Relaxed point defects in Zr4AlC3 (P63/mmc)

Each is one defect in a periodic cell, named by the atoms that it adds and removes. Nearby atoms may have rearranged, and its site needn't be the most stable one. Unless it was free, the lattice is the bulk crystal's, which may come from another functional.

One Al vacancy (Al13C42Zr56), relaxed in r2SCAN:
111
Lattice="-8.3513 -2.893 0 6.681 -5.7859 0 0 0 25.3003" pbc="T T T"
C -1.668 -8.675 0.021
C -3.339 -5.79 0.021
C -0.004 -5.786 0.021
C 3.34 -5.784 0.017
C -5.012 -2.894 0.017
C -1.669 -2.893 0.017
C 1.67 -2.893 0.022
Zr 1.669 -6.751 1.329
Zr -6.683 -3.852 1.323
Zr -3.339 -3.859 1.329
Zr -0.004 -3.862 1.323
Zr 3.346 -3.859 1.323
Zr -1.67 -0.963 1.329
Zr -1.67 -6.75 1.359
C -0.016 -7.704 2.842
C -4.985 -4.834 2.793
C -1.671 -4.841 2.842
C 1.647 -4.838 2.793
C 5.028 -4.813 2.842
C -3.341 -1.929 2.775
C -0.002 -1.901 2.793
Zr 1.67 -2.893 3.923
Zr -3.378 -5.77 4.001
Zr 0.032 -5.762 4.001
Zr 3.343 -5.796 3.955
Zr -5.004 -2.886 3.955
Zr -1.68 -2.89 3.955
Zr 0.005 -0.04 4.001
Al 1.87 -6.824 6.325
Al -6.412 -4.072 6.325
Al 3.02 -3.983 6.325
Al -3.377 -3.647 6.325
Al 0.051 -3.517 6.325
Al -1.834 -1.101 6.325
Zr -3.378 -5.77 8.649
Zr 0.032 -5.762 8.649
Zr 0.005 -0.04 8.649
Zr 3.343 -5.796 8.695
Zr -5.004 -2.886 8.695
Zr -1.68 -2.89 8.695
Zr 1.67 -2.893 8.727
C -0.016 -7.704 9.808
C -1.671 -4.841 9.808
C 5.028 -4.813 9.808
C -4.985 -4.834 9.857
C 1.647 -4.838 9.857
C -3.341 -1.929 9.875
C -0.002 -1.901 9.857
Zr -1.67 -6.75 11.291
Zr 1.669 -6.751 11.322
Zr -6.683 -3.852 11.327
Zr -3.339 -3.859 11.322
Zr -0.004 -3.862 11.327
Zr 3.346 -3.859 11.327
Zr -1.67 -0.963 11.322
C -1.668 -8.675 12.629
C -3.339 -5.79 12.629
C -0.004 -5.786 12.629
C 3.34 -5.784 12.633
C -5.012 -2.894 12.633
C -1.669 -2.893 12.633
C 1.67 -2.893 12.628
Zr 0 -7.712 13.943
Zr -5.01 -4.822 13.948
Zr -1.672 -4.823 13.943
Zr 1.669 -4.822 13.948
Zr 5.013 -4.823 13.943
Zr 0 -1.927 13.948
Zr -3.341 -1.929 13.95
C -1.67 -6.75 15.417
C 1.67 -6.75 15.42
C -6.681 -3.858 15.42
C -3.34 -3.857 15.42
C 0.001 -3.857 15.42
C 3.34 -3.857 15.42
C -1.67 -0.964 15.42
Zr -3.34 -5.786 16.584
Zr -0.001 -5.786 16.584
Zr 3.341 -5.785 16.587
Zr -5.012 -2.893 16.587
Zr -1.67 -2.894 16.587
Zr 1.67 -2.893 16.586
Zr 0 0.001 16.584
Al -0.011 -7.714 18.975
Al -5.008 -4.827 18.975
Al -1.666 -4.831 18.975
Al 1.664 -4.821 18.975
Al 5.017 -4.813 18.975
Al -3.341 -1.929 18.975
Al 0.003 -1.924 18.975
Zr -3.34 -5.786 21.366
Zr -0.001 -5.786 21.366
Zr 3.341 -5.785 21.363
Zr -5.012 -2.893 21.363
Zr -1.67 -2.894 21.363
Zr 1.67 -2.893 21.364
Zr 0 0.001 21.366
C -1.67 -6.75 22.534
C 1.67 -6.75 22.53
C -6.681 -3.858 22.531
C -3.34 -3.857 22.53
C 0.001 -3.857 22.531
C 3.34 -3.857 22.531
C -1.67 -0.964 22.53
Zr 0 -7.712 24.008
Zr -5.01 -4.822 24.003
Zr -1.672 -4.823 24.008
Zr 1.669 -4.822 24.003
Zr 5.013 -4.823 24.008
Zr -3.341 -1.929 24
Zr 0 -1.927 24.003
